Relaxed surfaces of ZnAgGaTe3 (I-42d)

Miller indices refer to the conventional cell with roughly a = 6.2 Å, c = 36.4 Å. A slab's termination, or an adsorbate's site, needn't be the most stable one. Unless it was free, the lattice is the bulk crystal's, which may come from another functional.

A (001) slab (4 Ag, 4 Ga, 12 Te and 4 Zn atoms), relaxed in r2SCAN+rVV10:
24
Lattice="6.2313 0 0 0 6.2313 0 0 0 32.5897" pbc="T T F"
Te 1.817 1.926 6.775
Ag 0.648 0.547 8.772
Ga 2.726 2.687 8.904
Te 4.641 1.496 10.239
Te 1.59 4.62 10.27
Zn 6.171 3.1 11.7
Zn 3.15 6.148 11.795
Te 1.455 1.469 13.167
Te 4.736 4.642 13.261
Ag 3.063 3.03 14.733
Ga 0.002 6.196 14.772
Te 4.674 1.447 16.295
Te 1.558 4.717 16.295
Ga 3.114 6.196 17.818
Ag 0.052 3.03 17.857
Te 4.611 4.642 19.329
Te 1.661 1.469 19.423
Zn 6.197 6.148 20.795
Zn 3.176 3.1 20.89
Te 1.526 4.62 22.32
Te 4.706 1.496 22.351
Ga 0.39 2.687 23.685
Ag 2.468 0.547 23.818
Te 1.298 1.926 25.815

A (110) slab (20 Ag, 20 Ga, 60 Te and 20 Zn atoms), relaxed in r2SCAN+rVV10 with the first 48 atoms held:
120
Lattice="8.8124 0 0 -4.4062 18.1897 0 0 0 34.4349" pbc="T T F"
Te 2.187 1.464 13.809
Zn 0 0 13.913
Zn 4.406 0 13.913
Ga 4.406 6.045 13.913
Ag 0 6.148 13.913
Te 2.307 7.631 13.929
Te 6.506 7.631 13.897
Ag 4.406 12.042 13.913
Ga 0 12.145 13.913
Te 2.165 13.642 13.875
Te 6.625 1.464 14.016
Te -2.165 13.642 13.951
Te 0.016 10.559 16.012
Ag 2.203 2.947 16.116
Ga 6.609 3.05 16.116
Te 4.444 4.547 16.078
Zn -2.203 9.095 16.116
Zn 2.203 9.095 16.116
Ga -2.203 15.14 16.116
Ag 2.203 15.243 16.116
Te -0.103 16.726 16.132
Te 4.51 16.726 16.1
Te -0.038 4.547 16.154
Te 4.39 10.559 16.219
Te 6.593 1.464 18.216
Zn 0 0 18.319
Zn 4.406 0 18.319
Ga 0 6.045 18.319
Ag 4.406 6.148 18.319
Te 2.1 7.631 18.303
Te 6.713 7.631 18.335
Ag 0 12.042 18.319
Ga 4.406 12.145 18.319
Te -2.241 13.642 18.281
Te 2.219 1.464 18.422
Te 2.241 13.642 18.357
Te 4.422 10.559 20.419
Ag 6.609 2.947 20.522
Ga 2.203 3.05 20.522
Te 0.038 4.547 20.484
Zn -2.203 9.095 20.522
Zn 2.203 9.095 20.522
Ga 2.203 15.14 20.522
Ag -2.203 15.243 20.522
Te 0.103 16.726 20.506
Te 4.303 16.726 20.538
Te 4.368 4.547 20.56
Te -0.016 10.559 20.626
Te 4.596 4.585 6.671
Te -0.039 10.481 6.739
Te -0.144 16.792 7.222
Te 4.513 16.918 7.199
Te -0.013 4.82 7.267
Te 4.388 10.667 7.316
Ga 6.583 3.574 7.819
Ag 2.398 3.607 7.885
Zn -2.081 9.498 7.919
Zn 2.036 9.556 7.883
Ag 2.232 15.672 7.924
Ga -2.271 15.605 7.987
Ag 4.408 5.772 9.143
Ag 0.042 11.678 9.204
Zn 4.393 0.006 9.424
Te 6.591 1.512 9.384
Zn 0 0.021 9.485
Ga 0.06 6.133 9.53
Ga 4.378 12.143 9.48
Te -2.163 13.506 9.476
Te 2.217 1.508 9.609
Te 6.631 7.533 9.622
Te 2.243 7.591 9.557
Te 2.16 13.542 9.581
Te 4.434 10.581 11.608
Ag 6.592 2.982 11.727
Ga 2.206 3.055 11.723
Te 0.045 4.563 11.663
Te 4.348 4.584 11.705
Zn 2.234 9.103 11.74
Zn 6.601 9.092 11.735
Ga 2.179 15.132 11.702
Ag -2.179 15.219 11.663
Te 4.305 16.712 11.709
Te 0.107 16.762 11.671
Te -0.012 10.555 11.77
Zn 4.437 0.008 22.695
Te 2.191 1.46 22.665
Ga 4.382 6.037 22.733
Te 6.508 7.617 22.726
Ag 4.389 12.077 22.708
Ga 0.003 12.15 22.712
Te 2.145 13.679 22.73
Zn 4.398 18.187 22.7
Te 6.637 1.486 22.827
Ag 0.024 6.125 22.772
Te 2.31 7.667 22.764
Te -2.158 13.657 22.772
Te 0.014 10.603 24.826
Te 4.428 16.628 24.813
Te 4.363 4.447 24.854
Zn -2.203 9.116 24.95
Ga -2.143 15.227 24.905
Te 0.04 16.686 24.878
Ga 6.581 3.049 24.955
Te 0.04 4.411 24.958
Zn 2.19 9.101 25.011
Te 4.388 10.607 25.051
Ag 2.245 2.583 25.231
Ag 2.205 14.867 25.292
Ga -0.068 6.51 26.448
Zn 0.122 0.403 26.516
Ag 4.435 6.577 26.511
Ag 0.195 12.702 26.55
Zn 4.239 0.461 26.552
Ga 4.38 12.669 26.616
Te 6.591 1.572 27.119
Te 2.059 7.697 27.213
Te 6.716 7.823 27.236
Te -2.216 13.915 27.168
Te 2.164 1.387 27.696
Te 2.393 13.68 27.764
